Relaxed crystal structures

Cd5Te4S (I-4), relaxed in r2SCAN:
{"group": "I-4", "cell": {"a": 10.136, "c": 6.413}, "sites": [["S", "2a", 0, 0, 0], ["Te", "8g", 0.399, 0.2056, 0.0008], ["Cd", "8g", 0.1872, 0.0927, 0.2269], ["Cd", "2c", 0, 0.5, 0.25]]}

SiTeS (Pbcm), relaxed in r2SCAN:
{"group": "Pbcm", "cell": {"a": 9.831, "b": 6.532, "c": 5.943}, "sites": [["Si", "4c", 0.231, 0.25, 0], ["Te", "4d", 0.3624, 0.01, 0.25], ["S", "4d", 0.1125, 0.4053, 0.25]]}
